Relaxed point defects in CuAl3O6 (P-1)

Each is one defect in a periodic cell, named by the atoms that it adds and removes. Nearby atoms may have rearranged, and its site needn't be the most stable one. Unless it was free, the lattice is the bulk crystal's, which may come from another functional.

One O vacancy (Al24Cu8O47, net moment 2 μB), relaxed in r2SCAN:
79
Lattice="9.6081 -0.0004 -0.0002 -4.8039 -2.7784 -8.7417 14.4115 13.8889 17.4844" pbc="T T T"
Al -2.301 -1.586 -6.448
Al 2.404 -1.373 -6.302
O -0.753 -1.479 -5.502
O 4.055 -1.55 -5.496
Al -0.028 -0.001 -4.61
Cu 4.819 0.015 -4.621
O 8.139 -0.075 -3.306
O 0.696 1.288 -3.302
O 5.472 1.282 -3.221
O 3.219 0.043 -3.136
Al -0.016 -0.011 -1.971
Al 4.754 0.021 -1.984
O 8.894 1.503 -1.156
O 6.411 -0.166 -1.117
O 1.622 -0.094 -1.086
O 1.499 2.754 -1.128
O 6.232 2.85 -1.088
O 4.064 1.514 -1.047
Al 2.389 1.371 -0.287
Cu 7.193 1.401 -0.233
Al 4.802 2.78 0.246
Cu 9.617 2.768 0.233
O 10.607 1.337 1.14
O 5.704 1.405 1.14
O 5.524 4.251 1.14
O 3.091 2.668 1.163
O 7.907 2.671 1.159
O 10.414 4.274 1.176
Al 12.099 4.275 1.869
Al 7.199 4.176 1.975
Al 9.614 5.506 2.438
Al 4.817 5.573 2.443
O 3.836 4.119 3.211
O 11.281 5.416 3.235
O 6.457 2.872 3.302
O 8.631 4.208 3.277
O 6.43 5.375 3.283
Cu 7.205 6.94 4.16
Al 12.03 6.91 4.161
Al 7.204 4.136 4.639
Cu 11.961 4.141 4.615
O 12.733 8.27 5.443
O 7.923 5.639 5.51
O 12.803 5.805 5.506
O 10.571 6.886 5.465
O 15.317 6.985 5.505
O 7.915 8.219 5.535
Al 9.603 5.567 6.327
Al 14.404 5.558 6.301
Al 12.044 6.933 6.786
Al 7.194 6.961 6.8
O 11.302 8.435 7.584
O 13.512 9.69 7.614
O 8.625 9.787 7.632
O 8.823 6.773 7.666
O 13.706 6.87 7.65
O 16.08 8.43 7.676
Al 14.422 8.341 8.514
Cu 9.613 8.351 8.509
Al 16.811 9.755 8.941
Cu 12.019 9.69 8.956
O 12.996 8.258 9.844
O 17.748 8.413 9.845
O 15.169 9.584 9.813
O 12.846 11.233 9.795
O 10.332 9.622 9.916
O 17.54 11.199 9.856
Al 14.482 11.053 10.676
Al 19.191 11.126 10.705
O 13.715 9.818 11.95
O 18.493 9.827 12.037
O 15.923 11.071 11.977
O 11.07 11.188 12.014
Cu 14.414 11.1 13.341
Al 19.194 11.143 13.355
O 19.953 12.599 14.203
O 15.157 12.669 14.217
Al 21.589 12.519 15.048
Al 16.798 12.502 15.053
